Relaxed structures from a DFT study of CH3CH2CH2CH adsorbed on Al/Rh-terminated RhAl(110)

They can include metastable forms and reference structures, such as a clean host or a free molecule. Learned potentials proposed many of the starting structures, and made any amorphous part.

A slab (Al32C4H8Rh32), relaxed in rev-vdW-DF2 with the first 32 atoms held:
76
Lattice="10.3569 0 0 -3.4523 9.7646 0 0 0 25" pbc="T T F"
Rh 0.863 1.221 6
Al 3.452 1.221 6
Rh 6.042 1.221 6
Al 8.631 1.221 6
Al 0 3.662 6
Rh 2.589 3.662 6
Al 5.178 3.662 6
Rh 7.768 3.662 6
Rh -0.863 6.103 6
Al 1.726 6.103 6
Rh 4.315 6.103 6
Al 6.905 6.103 6
Al -1.726 8.544 6
Rh 0.863 8.544 6
Al 3.452 8.544 6
Rh 6.042 8.544 6
Al 0 0 8.114
Rh 2.589 0 8.114
Al 5.178 0 8.114
Rh 7.768 0 8.114
Rh -0.863 2.441 8.114
Al 1.726 2.441 8.114
Rh 4.315 2.441 8.114
Al 6.905 2.441 8.114
Al -1.726 4.882 8.114
Rh 0.863 4.882 8.114
Al 3.452 4.882 8.114
Rh 6.042 4.882 8.114
Rh -2.589 7.324 8.114
Al 0 7.324 8.114
Rh 2.589 7.324 8.114
Al 5.179 7.324 8.114
Rh 0.876 1.226 10.192
Rh 6.03 1.223 10.188
Al 8.622 1.227 10.246
Al -0.001 3.666 10.24
Rh 2.599 3.656 10.185
Rh 7.761 3.672 10.189
Rh -0.87 6.114 10.192
Al 1.737 6.095 10.239
Rh 4.325 6.096 10.186
Rh 0.851 8.546 10.191
Al 3.448 8.543 10.24
Rh 6.042 8.529 10.193
Al 3.451 1.218 10.254
Al 5.18 3.661 10.26
Al 6.908 6.106 10.256
Al -1.738 8.551 10.256
Rh 7.73 0.005 12.248
Rh 9.476 2.477 12.248
Rh 0.862 4.872 12.238
Rh 2.598 7.328 12.238
Rh 4.29 2.418 12.265
Rh 6.055 4.914 12.266
Rh -0.955 9.716 12.344
Al 10.267 0.066 12.379
Al 6.894 2.448 12.419
Al 3.448 4.885 12.417
Al 0.057 7.283 12.387
Rh -2.574 7.429 12.354
Al 1.712 2.43 12.47
Al -1.724 4.934 12.463
Al 5.184 7.34 12.473
Al 1.68 9.747 12.458
C -1.253 8.212 13.868
H -0.374 7.591 14.242
H -2.823 9.179 15.003
C -1.858 8.678 15.184
H 2.658 0.78 15.413
H 1.031 8.829 15.477
H -2.08 7.783 15.799
C -0.946 9.619 15.995
C 0.406 9.015 16.366
H 1.96 0.135 16.911
H 0.286 8.058 16.898
H 0.972 9.694 17.019

A slab (Al32C4H8Rh32), relaxed in rev-vdW-DF2 with the first 32 atoms held:
76
Lattice="10.3569 0 0 -3.4523 9.7646 0 0 0 25" pbc="T T F"
Rh 0.863 1.221 6
Al 3.452 1.221 6
Rh 6.042 1.221 6
Al 8.631 1.221 6
Al 0 3.662 6
Rh 2.589 3.662 6
Al 5.178 3.662 6
Rh 7.768 3.662 6
Rh -0.863 6.103 6
Al 1.726 6.103 6
Rh 4.315 6.103 6
Al 6.905 6.103 6
Al -1.726 8.544 6
Rh 0.863 8.544 6
Al 3.452 8.544 6
Rh 6.042 8.544 6
Al 0 0 8.114
Rh 2.589 0 8.114
Al 5.178 0 8.114
Rh 7.768 0 8.114
Rh -0.863 2.441 8.114
Al 1.726 2.441 8.114
Rh 4.315 2.441 8.114
Al 6.905 2.441 8.114
Al -1.726 4.882 8.114
Rh 0.863 4.882 8.114
Al 3.452 4.882 8.114
Rh 6.042 4.882 8.114
Rh -2.589 7.324 8.114
Al 0 7.324 8.114
Rh 2.589 7.324 8.114
Al 5.179 7.324 8.114
Rh 0.857 1.23 10.189
Al 3.452 1.225 10.24
Rh 6.051 1.215 10.185
Rh 2.583 3.672 10.192
Al 5.189 3.654 10.24
Rh 7.777 3.655 10.186
Rh -0.863 6.088 10.193
Rh 4.304 6.105 10.191
Al 6.901 6.101 10.24
Rh 0.877 8.549 10.192
Rh 6.03 8.546 10.188
Al -1.735 8.551 10.246
Al 8.632 1.22 10.259
Al 0.003 3.664 10.255
Al 1.714 6.11 10.256
Al 3.452 8.541 10.254
Rh 2.572 0.035 12.248
Rh 4.314 2.431 12.239
Rh 6.051 4.887 12.239
Rh 7.73 7.328 12.248
Rh -0.849 2.473 12.265
Rh 2.498 7.273 12.345
Rh 4.291 9.741 12.264
Al 10.346 0.007 12.419
Al 6.901 2.443 12.417
Al 3.51 4.842 12.392
Rh 0.88 4.986 12.353
Al -0.09 7.388 12.378
Al 1.728 2.491 12.463
Al -1.72 4.899 12.473
Al 5.133 7.305 12.46
Al 1.712 9.754 12.47
C 2.19 5.778 13.873
H 3.066 5.163 14.264
H 0.641 6.82 14.978
C 1.566 6.251 15.176
H 2.826 7.984 15.436
H 1.262 5.362 15.764
C 2.512 7.109 16.031
H 3.43 6.532 16.243
H 0.954 8.157 17.133
C 1.857 7.559 17.334
H 2.542 8.178 17.93
H 1.557 6.698 17.951

A slab (Al32C4H8Rh32), relaxed in rev-vdW-DF2 with the first 32 atoms held:
76
Lattice="10.3569 0 0 -3.4523 9.7646 0 0 0 25" pbc="T T F"
Rh 0.863 1.221 6
Al 3.452 1.221 6
Rh 6.042 1.221 6
Al 8.631 1.221 6
Al 0 3.662 6
Rh 2.589 3.662 6
Al 5.178 3.662 6
Rh 7.768 3.662 6
Rh -0.863 6.103 6
Al 1.726 6.103 6
Rh 4.315 6.103 6
Al 6.905 6.103 6
Al -1.726 8.544 6
Rh 0.863 8.544 6
Al 3.452 8.544 6
Rh 6.042 8.544 6
Al 0 0 8.114
Rh 2.589 0 8.114
Al 5.178 0 8.114
Rh 7.768 0 8.114
Rh -0.863 2.441 8.114
Al 1.726 2.441 8.114
Rh 4.315 2.441 8.114
Al 6.905 2.441 8.114
Al -1.726 4.882 8.114
Rh 0.863 4.882 8.114
Al 3.452 4.882 8.114
Rh 6.042 4.882 8.114
Rh -2.589 7.324 8.114
Al 0 7.324 8.114
Rh 2.589 7.324 8.114
Al 5.179 7.324 8.114
Rh 0.856 1.233 10.193
Al 3.463 1.213 10.24
Rh 6.05 1.213 10.185
Rh 7.77 3.646 10.193
Rh 2.578 3.664 10.192
Al 5.175 3.661 10.239
Rh -0.85 6.108 10.193
Rh 4.305 6.105 10.188
Al 6.896 6.109 10.247
Al -1.726 8.549 10.239
Rh 0.873 8.538 10.185
Rh 6.036 8.554 10.188
Al 8.633 1.223 10.256
Al -0.011 3.67 10.259
Al 1.724 6.097 10.257
Al 3.453 8.542 10.257
Rh 4.326 2.446 12.239
Rh 6.005 4.886 12.248
Rh 7.751 7.358 12.249
Rh -0.864 9.756 12.238
Rh 7.78 0.026 12.263
Rh 2.565 7.299 12.264
Al 0.004 0.049 12.449
Al 5.174 0.002 12.418
Al 1.786 2.403 12.394
Rh -0.849 2.549 12.357
Rh 0.772 4.825 12.353
Al 8.541 4.948 12.381
Al 5.169 7.328 12.42
Al 6.908 2.457 12.462
Al 3.409 4.865 12.462
Al -0.012 7.313 12.47
C 0.457 3.315 13.884
H 1.329 2.685 14.263
H -1.043 4.387 15.035
H 8.956 1.282 15.191
C -0.093 3.85 15.202
H 0.627 4.606 15.569
H 7.937 2.457 16.04
C 8.87 1.875 16.113
C -0.285 2.794 16.309
H 0.641 2.197 16.397
H 8.766 1.177 16.957
H -0.392 3.334 17.265
